Relaxed point defects in HgZn3Se4 (Pmn21)

Each is one defect in a periodic cell, named by the atoms that it adds and removes. Nearby atoms may have rearranged, and its site needn't be the most stable one. Unless it was free, the lattice is the bulk crystal's, which may come from another functional.

C in place of one Se atom (CHg6Se23Zn18, charge -1, atomic moments summing to 0.7 μB), loosely relaxed in r2SCAN+rVV10:
48
Lattice="0 7.0309 -6.6899 8.1273 0 -6.6899 -8.1273 -7.0309 -6.6899" pbc="T T T"
Se 0.083 1.217 -17.384
Zn 0.039 -1.169 -16.714
Se 2.171 2.44 -14.418
Se 0.034 -1.351 -14.268
Se -4.057 -1.136 -14.077
Zn -2.021 -2.345 -13.396
Zn -4.071 1.217 -13.404
Hg 0.035 1.2 -13.406
Zn 4.019 1.206 -13.387
Zn 6.092 4.63 -13.419
Hg -0.013 -5.888 -13.334
Zn 1.928 -2.46 -13.013
Se -4.052 -5.65 -10.954
Se -6.183 -2.38 -10.961
C 1.833 -2.415 -11.024
Se -4.057 1.345 -10.957
Se 1.903 4.643 -10.963
Se 6.232 4.639 -10.956
Se -1.854 -2.33 -10.949
Se 4.043 1.221 -10.931
Se 0.024 1.119 -10.743
Zn 2.137 -4.267 -10.306
Zn 0.351 -1.321 -10.299
Zn -1.986 -4.613 -10.099
Zn 6.056 2.333 -10.089
Zn -2 2.39 -10.115
Zn 2.049 2.361 -10.099
Zn -6.12 -4.648 -10.05
Hg 3.526 -1.465 -10.021
Hg 4.065 5.905 -10.047
Hg -4.039 -1.136 -9.917
Se 0.027 -1.391 -7.715
Se -6.002 -4.619 -7.601
Se -2.158 -4.622 -7.636
Se -2.161 2.358 -7.631
Se 2.133 2.395 -7.631
Se 5.977 2.408 -7.622
Se 0.002 5.677 -7.606
Se 4.093 -1.129 -7.394
Se -4.147 -1.19 -7.268
Zn 2.055 -2.366 -6.723
Zn -2.017 -2.344 -6.704
Hg -0.013 1.068 -6.728
Zn 4.057 1.218 -6.718
Zn 2.053 4.66 -6.723
Se -2.019 -2.346 -4.249
Se -0.007 1.133 -4.054
Zn -0.055 -1.221 -3.371

C in place of one Se atom (CHg6Se23Zn18, charge +1, atomic moments summing to 0.6 μB), loosely relaxed in r2SCAN+rVV10:
48
Lattice="0 7.0309 -6.6899 8.1273 0 -6.6899 -8.1273 -7.0309 -6.6899" pbc="T T T"
Se 0.074 0.929 -17.457
Zn 0.062 -1.379 -16.828
Se 0.041 -1.266 -14.405
Se 2.129 2.456 -14.408
Se -3.993 -1.126 -13.99
Zn -1.919 -2.36 -13.564
Hg -0.005 -5.94 -13.407
Zn -4.117 1.232 -13.367
Hg -0.012 1.219 -13.444
Zn 4.005 1.199 -13.436
Zn 6.102 4.608 -13.431
Zn 1.712 -2.384 -12.992
Se -1.042 -2.788 -11.234
C 0.917 -2.729 -11.176
Se -6.074 -2.463 -10.993
Se 4.01 1.386 -10.977
Se 6.207 4.594 -10.993
Se -4.011 -5.632 -10.916
Se -4.212 1.578 -10.933
Se 2.001 4.672 -10.948
Se 0.007 1.162 -10.777
Zn 1.71 -4.271 -10.163
Zn -2.056 2.365 -10.061
Zn 6.1 2.355 -10.084
Zn -1.873 -4.849 -10.048
Zn -6.07 -4.668 -9.964
Zn 0.407 -1.089 -10.003
Zn 1.98 2.425 -10.037
Hg 4.158 5.949 -9.969
Hg 4.473 -0.915 -9.888
Hg -4.614 -0.679 -9.719
Se -2.197 -4.615 -7.64
Se 0.032 -1.289 -7.623
Se -2.172 2.34 -7.63
Se 2.16 2.377 -7.609
Se 5.974 2.364 -7.646
Se 0.019 5.616 -7.622
Se -6.023 -4.563 -7.538
Se 4.067 -1.14 -7.344
Se -4.24 -1.198 -7.186
Zn -2.062 -2.321 -6.841
Zn 2.104 4.656 -6.759
Zn 2.014 -2.385 -6.696
Zn 4.076 1.224 -6.664
Hg -0.002 1.204 -6.621
Se -1.869 -2.406 -4.355
Se 0.023 1.131 -3.994
Zn 0.053 -1.226 -3.368

Sn in place of one Se atom (Hg6Se23SnZn18, charge -2), loosely relaxed in r2SCAN+rVV10:
48
Lattice="0 7.0309 -6.6899 8.1273 0 -6.6899 -8.1273 -7.0309 -6.6899" pbc="T T T"
Sn -0.01 1.129 -17.184
Zn 2.032 2.473 -16.773
Zn -0.024 -1.294 -16.725
Se 2.187 2.427 -14.262
Se 0 -1.453 -14.219
Se -4.062 -1.13 -14.064
Hg -0.036 1.121 -13.527
Zn 6.157 4.621 -13.458
Zn -2.065 -2.42 -13.373
Zn 2.077 -2.424 -13.403
Zn -4.136 1.238 -13.376
Zn 4.065 1.206 -13.406
Hg -0.006 -5.883 -13.098
Se -4.115 -5.688 -10.991
Se -6.222 -2.47 -11.013
Se 1.994 -2.285 -10.957
Se 4.04 1.336 -10.98
Se -4.023 1.438 -10.95
Se 6.211 4.536 -11.017
Se -2.006 -2.314 -10.93
Se 1.982 4.658 -10.95
Se 0.038 1.141 -10.793
Zn -6.131 -4.7 -10.121
Zn -2.089 -4.611 -10.062
Zn -0.009 -1.206 -10.096
Hg -4.187 -1.057 -10.078
Zn 6.049 2.334 -10.083
Zn -1.956 2.372 -10.13
Zn 2.021 2.384 -10.088
Hg 4.12 -1.105 -9.969
Hg 4.192 5.924 -10.02
Se -5.988 -4.63 -7.708
Se -2.146 2.356 -7.67
Se 5.97 2.401 -7.683
Se 0.017 5.63 -7.686
Se -2.228 -4.599 -7.562
Se 0.033 -1.363 -7.632
Se 2.159 2.352 -7.647
Se 4.111 -1.152 -7.35
Se -4.066 -1.127 -7.405
Zn 2.026 4.644 -6.768
Zn 2.076 -2.371 -6.691
Zn -2.035 -2.341 -6.737
Hg -0.001 1.145 -6.684
Zn 4.117 1.219 -6.731
Se -1.907 -2.373 -4.298
Se -0.051 1.092 -4.053
Zn 0.025 -1.253 -3.386

Sn in place of one Se atom (Hg6Se23SnZn18, atomic moments summing to 1.2 μB), loosely relaxed in r2SCAN+rVV10:
48
Lattice="0 7.0309 -6.6899 8.1273 0 -6.6899 -8.1273 -7.0309 -6.6899" pbc="T T T"
Sn 0.08 1.118 -17.233
Zn 0.035 -1.45 -16.623
Zn 2.245 2.487 -16.628
Se 0.013 -1.415 -14.207
Se 2.203 2.421 -14.214
Se -4.084 -1.134 -14.058
Zn 6.149 4.664 -13.489
Zn 2.09 -2.464 -13.427
Zn -2.083 -2.394 -13.414
Hg 0.009 1.133 -13.415
Zn -4.143 1.224 -13.438
Zn 4.109 1.171 -13.403
Hg -0.239 -5.825 -13.134
Se -4.107 -5.708 -11.003
Se -6.185 -2.45 -11.008
Se 1.952 -2.38 -10.973
Se -1.938 -2.335 -10.972
Se 4.06 1.336 -10.982
Se -4.004 1.376 -10.989
Se 1.943 4.655 -10.958
Se 6.217 4.65 -11.028
Se 0.03 1.122 -10.757
Zn 6.086 2.384 -10.161
Zn -6.124 -4.696 -10.069
Zn -2.218 -4.543 -10.067
Zn 0.02 -1.213 -10.054
Zn -1.963 2.372 -10.098
Zn 2.031 2.384 -10.092
Hg -4.124 -1.093 -10.039
Hg 4.108 -1.129 -10.018
Hg 4.104 5.883 -9.998
Se -2.146 2.383 -7.657
Se 2.122 2.385 -7.654
Se 5.913 2.45 -7.746
Se 0.003 5.736 -7.656
Se -6.074 -4.697 -7.649
Se -2.179 -4.66 -7.621
Se 0.03 -1.37 -7.621
Se -4.054 -1.168 -7.396
Se 4.101 -1.125 -7.384
Zn -2.013 -2.382 -6.753
Zn 4.073 1.241 -6.766
Zn 1.992 4.662 -6.784
Zn 2.086 -2.324 -6.694
Hg -0.01 1.139 -6.701
Se -1.9 -2.398 -4.311
Se -0.024 1.123 -4.069
Zn 0.006 -1.217 -3.374

Sn in place of one Se atom (Hg6Se23SnZn18, charge +2), loosely relaxed in r2SCAN+rVV10:
48
Lattice="0 7.0309 -6.6899 8.1273 0 -6.6899 -8.1273 -7.0309 -6.6899" pbc="T T T"
Hg 0.051 1.154 -16.684
Zn 0.023 -1.644 -16.588
Zn 2.416 2.606 -16.59
Se 0.007 -1.367 -14.224
Se 2.186 2.432 -14.226
Se -4.075 -1.157 -14.057
Zn 2.081 -2.434 -13.458
Zn 6.093 4.699 -13.506
Zn -2.072 -2.408 -13.441
Zn -4.135 1.191 -13.446
Zn 4.108 1.188 -13.401
Hg 0.018 1.177 -13.317
Sn -0.079 -5.836 -13.169
Se -4.072 -5.757 -11.024
Se -6.156 -2.405 -11.007
Se -1.912 -2.372 -11.001
Se 1.895 -2.405 -11.015
Se -4.032 1.349 -11.006
Se 4.068 1.358 -10.98
Se 1.899 4.647 -10.966
Se 6.192 4.704 -11.04
Se 0.014 1.116 -10.719
Zn -6.113 -4.709 -10.191
Zn 6.107 2.407 -10.207
Hg 4.066 -1.121 -10.069
Zn -1.984 2.379 -10.091
Zn 2.033 2.385 -10.092
Zn 0.006 -1.22 -10.036
Hg -4.063 -1.088 -9.991
Hg 4.025 5.833 -9.98
Zn -2.455 -4.411 -9.931
Se -6.07 -4.702 -7.71
Se -2.153 2.419 -7.658
Se 2.138 2.416 -7.657
Se 6.019 2.393 -7.738
Se -0.002 5.8 -7.665
Se -2.187 -4.645 -7.57
Se 0.014 -1.374 -7.627
Se -4.054 -1.164 -7.38
Se 4.066 -1.107 -7.424
Hg -0.014 1.139 -6.78
Zn 4.074 1.243 -6.799
Zn 2 4.67 -6.779
Zn -2.009 -2.35 -6.71
Zn 2.07 -2.291 -6.694
Se -1.917 -2.39 -4.283
Se -0.018 1.158 -4.135
Zn -0.013 -1.158 -3.435

Sn in place of one Se atom (Hg6Se23SnZn18, charge +4), loosely relaxed in r2SCAN+rVV10:
48
Lattice="0 7.0309 -6.6899 8.1273 0 -6.6899 -8.1273 -7.0309 -6.6899" pbc="T T T"
Hg -0.038 1.297 -17.188
Zn 0.014 -1.714 -16.622
Zn 2.514 2.697 -16.645
Se 0.022 -1.293 -14.298
Se 2.132 2.389 -14.327
Se -4.047 -1.179 -14.03
Sn -0.02 -5.878 -13.438
Zn -1.996 -2.35 -13.424
Zn 2.069 -2.323 -13.438
Zn -4.019 1.158 -13.426
Zn 4.077 1.207 -13.403
Zn 6.041 4.656 -13.435
Hg 0.005 1.202 -13.273
Se -4.129 -5.79 -10.96
Se 1.87 -2.35 -11.017
Se -1.914 -2.325 -11.001
Se 4.036 1.347 -10.967
Se -3.98 1.367 -11.011
Se 1.881 4.615 -10.974
Se 6.147 4.673 -10.985
Se -6.113 -2.421 -10.941
Se 0.013 1.113 -10.702
Zn -6.168 -4.731 -10.172
Zn 6.079 2.356 -10.225
Zn 2.019 2.372 -10.071
Zn -2.544 -4.342 -9.987
Zn -0.011 -1.206 -9.989
Hg 4.066 -1.11 -10.044
Zn -1.951 2.389 -10.048
Hg -4.038 -1.021 -9.947
Hg 3.964 5.789 -9.936
Se -2.146 -4.641 -7.654
Se -6.036 -4.697 -7.613
Se 0.022 -1.367 -7.592
Se -2.145 2.408 -7.625
Se 2.155 2.416 -7.634
Se 6.04 2.35 -7.614
Se 0.022 5.762 -7.597
Se -4.029 -1.156 -7.361
Se 4.06 -1.134 -7.403
Hg -0.002 1.136 -6.771
Zn -1.995 -2.358 -6.71
Zn 2.065 -2.35 -6.729
Zn 4.019 1.184 -6.72
Zn 2.082 4.63 -6.689
Se -1.938 -2.401 -4.269
Se -0.043 1.143 -4.1
Zn -0.03 -1.177 -3.491

Sn in place of one Se atom (Hg6Se23SnZn18, charge +1, atomic moments summing to 0.5 μB), loosely relaxed in r2SCAN+rVV10:
48
Lattice="0 7.0309 -6.6899 8.1273 0 -6.6899 -8.1273 -7.0309 -6.6899" pbc="T T T"
Hg 0.048 1.171 -16.84
Zn 0.118 -1.508 -16.62
Zn 2.38 2.467 -16.599
Se -0.004 -1.339 -14.233
Se 2.144 2.421 -14.219
Se -4.073 -1.144 -14.078
Zn 6.099 4.677 -13.472
Zn -2.065 -2.385 -13.426
Zn 2.045 -2.409 -13.423
Zn -4.158 1.202 -13.424
Hg -0.113 1.23 -13.374
Zn 4.069 1.205 -13.391
Sn -0.06 -5.882 -13.129
Se -4.096 -5.709 -11.013
Se -6.13 -2.451 -11.01
Se 1.89 -2.466 -10.976
Se -1.944 -2.348 -10.99
Se -3.97 1.336 -10.995
Se 4.08 1.365 -10.965
Se 1.921 4.653 -10.974
Se 6.249 4.729 -11.012
Se 0.036 1.118 -10.742
Zn -6.14 -4.727 -10.16
Zn 6.107 2.432 -10.168
Zn -2.207 -4.551 -10.053
Zn -0.005 -1.224 -10.058
Hg 4.034 -1.127 -10.06
Zn -1.952 2.385 -10.088
Zn 2.036 2.389 -10.1
Hg -4.063 -1.108 -9.982
Hg 4.057 5.892 -10.019
Se -6.092 -4.678 -7.69
Se 2.141 2.403 -7.662
Se 6.023 2.395 -7.709
Se 0.005 5.753 -7.667
Se -2.275 -4.587 -7.593
Se -0.004 -1.365 -7.63
Se -2.165 2.407 -7.649
Se -4.087 -1.146 -7.361
Se 4.074 -1.116 -7.41
Hg -0.014 1.146 -6.758
Zn 4.074 1.24 -6.769
Zn 2.029 4.659 -6.775
Zn -2.041 -2.334 -6.697
Zn 2.056 -2.31 -6.716
Se -1.926 -2.377 -4.27
Se -0.046 1.143 -4.113
Zn -0.006 -1.18 -3.433

Sn in place of one Se atom (Hg6Se23SnZn18, charge +3, atomic moments summing to 0.7 μB), loosely relaxed in r2SCAN+rVV10:
48
Lattice="0 7.0309 -6.6899 8.1273 0 -6.6899 -8.1273 -7.0309 -6.6899" pbc="T T T"
Hg 0.022 1.222 -16.919
Zn 0.016 -1.667 -16.623
Zn 2.481 2.66 -16.606
Se 0.019 -1.328 -14.276
Se 2.164 2.411 -14.27
Se -4.063 -1.176 -14.047
Zn 6.068 4.665 -13.464
Zn -2.03 -2.381 -13.448
Zn 2.074 -2.377 -13.438
Zn -4.082 1.166 -13.439
Zn 4.098 1.194 -13.396
Sn -0.027 -5.878 -13.305
Hg 0.005 1.192 -13.314
Se -4.11 -5.767 -10.982
Se -6.137 -2.415 -10.983
Se 1.883 -2.374 -11.007
Se -1.914 -2.341 -11.013
Se -4.005 1.358 -11.011
Se 4.064 1.358 -10.967
Se 1.886 4.633 -10.972
Se 6.162 4.686 -11.008
Se 0.011 1.12 -10.721
Zn -6.156 -4.72 -10.179
Zn 6.105 2.384 -10.196
Zn -1.969 2.388 -10.071
Zn 2.028 2.378 -10.092
Zn -2.505 -4.363 -9.963
Zn -0.006 -1.205 -10.014
Hg -4.053 -1.057 -9.972
Hg 4.065 -1.109 -10.048
Hg 3.987 5.817 -9.962
Se -6.055 -4.695 -7.658
Se 2.149 2.405 -7.655
Se 6.039 2.358 -7.661
Se -2.177 -4.638 -7.615
Se 0.016 -1.369 -7.612
Se -2.149 2.408 -7.644
Se 0.008 5.771 -7.63
Se -4.044 -1.161 -7.37
Se 4.069 -1.119 -7.404
Hg -0.009 1.138 -6.779
Zn -2.003 -2.35 -6.708
Zn 2.065 -2.317 -6.714
Zn 4.047 1.218 -6.743
Zn 2.039 4.635 -6.746
Se -1.932 -2.39 -4.273
Se -0.035 1.146 -4.119
Zn -0.025 -1.167 -3.459

Sn in place of one Se atom (Hg6Se23SnZn18, charge -1, atomic moments summing to 0.6 μB), loosely relaxed in r2SCAN+rVV10:
48
Lattice="0 7.0309 -6.6899 8.1273 0 -6.6899 -8.1273 -7.0309 -6.6899" pbc="T T T"
Se 0 1.158 -17.427
Zn 2.035 2.4 -16.773
Zn 0.01 -1.187 -16.739
Se -0.018 -1.314 -14.307
Se 2.221 2.355 -14.336
Se -4.09 -1.131 -14.086
Zn -2.073 -2.374 -13.535
Zn 2.013 -2.376 -13.46
Hg -0.037 -5.868 -13.399
Zn -4.07 1.201 -13.391
Hg 0.031 1.24 -13.386
Zn 4.126 1.216 -13.419
Zn 6.168 4.678 -13.412
Se -1.988 -2.434 -11.114
Se -4.072 -5.665 -10.954
Se -6.197 -2.366 -10.971
Se 1.96 -2.388 -11.036
Se -4.034 1.375 -10.96
Se 4.057 1.35 -10.966
Se 6.216 4.672 -10.961
Se 1.939 4.594 -10.927
Se -0.006 1.13 -10.752
Zn -0.073 -1.268 -10.246
Zn -6.096 -4.618 -10.062
Zn -2.031 -4.64 -10.083
Zn 6.073 2.403 -10.082
Hg -4.021 -1.117 -10.046
Hg 4.073 -1.132 -9.976
Zn -1.997 2.393 -10.019
Zn 2.025 2.351 -9.996
Hg 4.036 5.905 -10.04
Sn 0.068 -1.515 -7.733
Se -5.978 -4.644 -7.62
Se -2.179 -4.642 -7.635
Se 2.043 2.345 -7.573
Se -2.113 2.438 -7.595
Se 5.932 2.381 -7.643
Se 0.058 5.696 -7.613
Se -4.13 -1.124 -7.412
Se 4.174 -1.106 -7.346
Zn -2.173 -2.352 -6.704
Zn 2.175 -2.365 -6.695
Zn 4 1.247 -6.713
Zn 2.056 4.608 -6.737
Hg -0.143 0.799 -6.554
Se -1.909 -2.382 -4.264
Se -0.006 1.199 -3.899
Zn 0.028 -1.177 -3.377

Ge in place of one Se atom (GeHg6Se23Zn18, charge -2), relaxed in r2SCAN+rVV10:
48
Lattice="0 7.0309 -6.6899 8.1273 0 -6.6899 -8.1273 -7.0309 -6.6899" pbc="T T T"
Ge -0.016 1.123 -17.165
Zn -0.019 -1.161 -16.763
Zn 1.926 2.37 -16.809
Se 0.003 -1.423 -14.258
Se 2.172 2.419 -14.287
Se -4.055 -1.136 -14.07
Hg -0.037 1.125 -13.509
Zn -2.043 -2.423 -13.401
Zn 2.062 -2.427 -13.429
Zn -4.133 1.237 -13.386
Zn 4.055 1.206 -13.405
Zn 6.16 4.641 -13.449
Hg -0.017 -5.865 -12.941
Se -4.08 -5.668 -10.98
Se -6.239 -2.437 -11.005
Se -1.974 -2.358 -10.951
Se 1.968 -2.354 -10.972
Se 4.058 1.341 -10.97
Se -4.052 1.415 -10.951
Se 6.228 4.579 -11.004
Se 1.962 4.657 -10.952
Se 0.022 1.138 -10.781
Zn -6.099 -4.668 -10.095
Zn -1.973 -4.679 -10.092
Zn -0.003 -1.216 -10.11
Hg -4.144 -1.093 -10.097
Zn -1.987 2.373 -10.12
Zn 2.023 2.38 -10.089
Zn 6.076 2.363 -10.07
Hg 4.083 -1.132 -9.993
Hg 4.167 5.929 -10.035
Se -6.028 -4.66 -7.679
Se -2.152 2.37 -7.658
Se 6.004 2.376 -7.666
Se 0.018 5.681 -7.656
Se -2.22 -4.615 -7.588
Se 0.027 -1.365 -7.639
Se 2.159 2.359 -7.645
Se -4.068 -1.133 -7.411
Se 4.103 -1.146 -7.36
Zn 2.026 4.65 -6.766
Zn -2.039 -2.359 -6.748
Zn 2.072 -2.373 -6.701
Hg -0.005 1.143 -6.688
Zn 4.119 1.227 -6.725
Se -1.903 -2.373 -4.299
Se -0.023 1.116 -4.054
Zn 0.018 -1.226 -3.363

Ge in place of one Se atom (GeHg6Se23Zn18), loosely relaxed in r2SCAN+rVV10:
48
Lattice="0 7.0309 -6.6899 8.1273 0 -6.6899 -8.1273 -7.0309 -6.6899" pbc="T T T"
Ge -0.018 1.353 -17.251
Zn 0.147 -1.311 -16.825
Zn 2.149 2.259 -16.595
Se 0.004 -1.245 -14.384
Se 2.168 2.429 -14.199
Se -4.076 -1.121 -14.089
Zn -2.038 -2.358 -13.499
Zn 1.985 -2.426 -13.475
Zn 6.092 4.63 -13.455
Zn -4.174 1.245 -13.422
Zn 4.058 1.176 -13.36
Hg -0.105 1.276 -13.405
Hg -0.044 -6.21 -12.978
Se -4.092 -5.63 -10.993
Se -6.121 -2.475 -11.023
Se 1.849 -2.536 -10.996
Se -1.94 -2.303 -11.038
Se -4.016 1.345 -10.973
Se 1.947 4.664 -10.97
Se 6.241 4.697 -10.995
Se 4.088 1.335 -10.934
Se 0.028 1.126 -10.755
Zn -2.067 -4.572 -10.124
Zn -0.001 -1.22 -10.07
Zn -1.986 2.37 -10.087
Zn 2.036 2.389 -10.105
Zn -6.146 -4.724 -10.036
Hg 3.983 -1.187 -10.046
Hg -4.056 -1.117 -10.007
Zn 6.107 2.408 -10.039
Hg 4.081 5.973 -10.039
Se 2.163 2.354 -7.668
Se -0.002 5.595 -7.695
Se -6.156 -4.713 -7.611
Se -2.275 -4.593 -7.638
Se -0.006 -1.364 -7.628
Se -2.18 2.354 -7.638
Se 6.091 2.389 -7.621
Se -4.113 -1.162 -7.368
Se 4.089 -1.11 -7.4
Zn 4.138 1.271 -6.758
Zn 2.051 4.622 -6.8
Zn -2.057 -2.361 -6.726
Zn 2.064 -2.299 -6.711
Hg 0 1.153 -6.716
Se -1.943 -2.39 -4.291
Se -0.041 1.133 -4.079
Zn -0.01 -1.209 -3.422

Ge in place of one Se atom (GeHg6Se23Zn18, charge +2), loosely relaxed in r2SCAN+rVV10:
48
Lattice="0 7.0309 -6.6899 8.1273 0 -6.6899 -8.1273 -7.0309 -6.6899" pbc="T T T"
Zn -0.021 -1.707 -16.63
Zn 2.522 2.703 -16.592
Se -0.02 -1.332 -14.301
Se 2.167 2.434 -14.282
Se -4.122 -1.121 -14.034
Zn -2.092 -2.424 -13.487
Zn -4.034 1.309 -13.505
Zn 2.008 -2.413 -13.417
Hg 0.029 1.163 -13.394
Zn 4.099 1.225 -13.39
Zn 6.08 4.692 -13.422
Ge -6.733 0.278 -12.838
Hg -0.721 -5.748 -11.551
Se -4.165 -5.698 -11.009
Se -6.148 -2.397 -10.999
Se 1.85 -2.363 -10.99
Se -1.973 -2.266 -11.026
Se -3.981 1.398 -11.025
Se 4.047 1.373 -10.968
Se 1.889 4.656 -10.96
Se 6.111 4.659 -10.972
Se 0.004 1.13 -10.776
Zn -6.194 -4.704 -10.084
Zn -1.935 2.423 -10.084
Zn 2.003 2.385 -10.108
Zn -2.536 -4.312 -9.98
Zn -0.049 -1.181 -10.005
Hg 4.038 -1.082 -10.03
Zn 6.016 2.393 -9.972
Hg 3.979 5.914 -9.96
Hg -4.081 -1.005 -9.936
Se -2.117 -4.594 -7.667
Se 2.108 2.277 -7.676
Se -2.139 2.438 -7.652
Se -6.145 -4.733 -7.615
Se -0.005 -1.358 -7.603
Se 0.024 5.784 -7.605
Se 6.153 2.344 -7.539
Se 4.078 -1.107 -7.385
Se -4.099 -1.155 -7.341
Zn 4.138 1.275 -6.815
Zn 2 4.481 -6.837
Zn -2.033 -2.335 -6.685
Zn 2.064 -2.293 -6.7
Hg -0.072 1.12 -6.673
Se -1.931 -2.347 -4.252
Se -0.088 1.195 -4.053
Zn -0.001 -1.126 -3.413

Ge in place of one Se atom (GeHg6Se23Zn18, charge +1, atomic moments summing to 0.6 μB), relaxed in r2SCAN+rVV10:
48
Lattice="0 7.0309 -6.6899 8.1273 0 -6.6899 -8.1273 -7.0309 -6.6899" pbc="T T T"
Zn -0.052 -1.543 -16.701
Zn 2.448 2.702 -16.625
Se 0.003 -1.301 -14.332
Se 2.13 2.421 -14.3
Se -4.007 -1.195 -14.117
Zn -2.014 -2.484 -13.489
Zn 2.02 -2.398 -13.456
Zn -4.089 1.216 -13.538
Hg -0.093 1.199 -13.43
Zn 4.074 1.242 -13.383
Zn 6.081 4.661 -13.437
Ge -6.743 0.233 -12.8
Hg -0.463 -5.81 -11.151
Se -4.231 -5.635 -11.009
Se -6.189 -2.365 -11.02
Se -2.009 -2.259 -11.02
Se 1.815 -2.335 -11.011
Se -4.03 1.414 -11.043
Se 6.106 4.621 -10.981
Se 1.881 4.666 -10.972
Se 4.045 1.391 -10.948
Se -0.014 1.149 -10.792
Zn -6.247 -4.673 -10.064
Zn -2.344 -4.446 -10.057
Zn -1.976 2.425 -10.105
Zn 1.989 2.399 -10.106
Zn -0.097 -1.164 -10.02
Hg 4.004 -1.083 -10.03
Hg -4.1 -1.012 -9.958
Hg 3.994 5.986 -10.046
Zn 6.015 2.385 -9.877
Se -2.205 -4.567 -7.65
Se 2.164 2.285 -7.676
Se -2.155 2.408 -7.665
Se -6.157 -4.714 -7.61
Se -0.014 -1.343 -7.608
Se 0.028 5.718 -7.598
Se 6.257 2.256 -7.469
Se 4.074 -1.119 -7.386
Se -4.096 -1.125 -7.348
Zn 2.083 4.528 -6.862
Zn 4.192 1.269 -6.779
Zn -2.044 -2.325 -6.691
Zn 2.049 -2.312 -6.716
Hg -0.033 1.156 -6.675
Se -1.945 -2.329 -4.253
Se -0.127 1.183 -4.057
Zn -0.006 -1.133 -3.381

Ge in place of one Se atom (GeHg6Se23Zn18, charge +4), loosely relaxed in r2SCAN+rVV10:
48
Lattice="0 7.0309 -6.6899 8.1273 0 -6.6899 -8.1273 -7.0309 -6.6899" pbc="T T T"
Se 0.079 1.095 -17.397
Zn -0.049 -1.194 -16.672
Zn 2.072 2.285 -16.713
Se 2.12 2.385 -14.287
Se 0.002 -1.376 -14.236
Se -4.017 -1.212 -13.991
Hg 0.025 -5.961 -13.354
Zn -2.019 -2.457 -13.4
Zn 1.982 -2.493 -13.438
Zn -3.963 1.102 -13.358
Hg 0.036 1.095 -13.316
Zn 3.995 1.195 -13.322
Zn 6.187 4.795 -13.342
Zn 2.571 4.416 -13.158
Se -6.442 -2.579 -11.01
Se 2.138 -2.498 -10.985
Se -4.006 -5.687 -10.872
Se -1.831 -2.45 -10.896
Se 4.14 1.359 -10.937
Se 1.999 4.619 -10.889
Se 6.219 4.615 -10.936
Se -3.894 1.244 -10.805
Zn 0.196 -1.209 -10.731
Se 0.079 1.173 -10.639
Hg -4.265 -1.562 -10.419
Zn -1.918 2.635 -10.146
Zn -1.937 -4.769 -10.029
Hg 4.118 -1.048 -9.959
Zn 2.158 2.379 -10.021
Zn 6.136 2.388 -9.982
Zn -6.04 -4.759 -9.942
Hg 4.143 5.913 -9.934
Ge -2.189 0.055 -9.039
Se 0.068 5.627 -7.652
Se -2.078 -4.696 -7.584
Se 2.251 2.318 -7.61
Se 6.026 2.329 -7.558
Se -2.155 2.365 -7.641
Se -5.9 -4.742 -7.521
Se -4.135 -1.115 -7.534
Se 4.159 -1.121 -7.363
Zn 2.082 4.598 -6.772
Zn -2.541 -2.619 -6.594
Zn 4.142 1.195 -6.577
Hg 0.089 1.654 -6.423
Se -1.87 -2.237 -4.363
Se 0.02 1.128 -3.938
Zn 0.096 -1.199 -3.38

Ge in place of one Se atom (GeHg6Se23Zn18, charge -1, atomic moments summing to 0.6 μB), relaxed in r2SCAN+rVV10:
48
Lattice="0 7.0309 -6.6899 8.1273 0 -6.6899 -8.1273 -7.0309 -6.6899" pbc="T T T"
Se 0.003 1.157 -17.424
Zn 2.036 2.407 -16.769
Zn 0.011 -1.188 -16.742
Se -0.007 -1.322 -14.309
Se 2.182 2.374 -14.329
Se -4.081 -1.127 -14.08
Zn -2.057 -2.366 -13.495
Zn 2.03 -2.376 -13.451
Hg -0.03 -5.861 -13.39
Zn -4.053 1.224 -13.398
Hg 0.013 1.209 -13.363
Zn 4.105 1.242 -13.43
Zn 6.142 4.673 -13.411
Se -1.96 -2.418 -11.07
Se -4.066 -5.675 -10.964
Se -6.194 -2.37 -10.968
Se 1.94 -2.38 -11.021
Se -4.035 1.38 -10.959
Se 4.056 1.359 -10.968
Se 6.215 4.667 -10.959
Se 1.919 4.6 -10.945
Se -0.008 1.105 -10.726
Zn -6.101 -4.636 -10.084
Zn -2.031 -4.643 -10.081
Zn -0.062 -1.281 -10.089
Zn 6.083 2.394 -10.081
Hg -4.026 -1.115 -10.039
Hg 4.079 -1.136 -10.002
Zn -1.99 2.4 -10.033
Zn 2.014 2.353 -10.003
Hg 4.027 5.892 -10.044
Ge 0.101 -1.511 -7.731
Se -5.976 -4.643 -7.636
Se -2.152 -4.597 -7.631
Se 2.02 2.328 -7.571
Se -2.097 2.421 -7.597
Se 5.937 2.39 -7.636
Se 0.043 5.699 -7.601
Se -4.099 -1.114 -7.4
Se 4.13 -1.126 -7.359
Zn -2.041 -2.258 -6.765
Zn 2.069 -2.335 -6.735
Zn 4.001 1.234 -6.731
Zn 2.049 4.605 -6.735
Hg -0.161 0.693 -6.611
Se -1.9 -2.376 -4.294
Se -0.01 1.18 -3.959
Zn 0.015 -1.182 -3.359
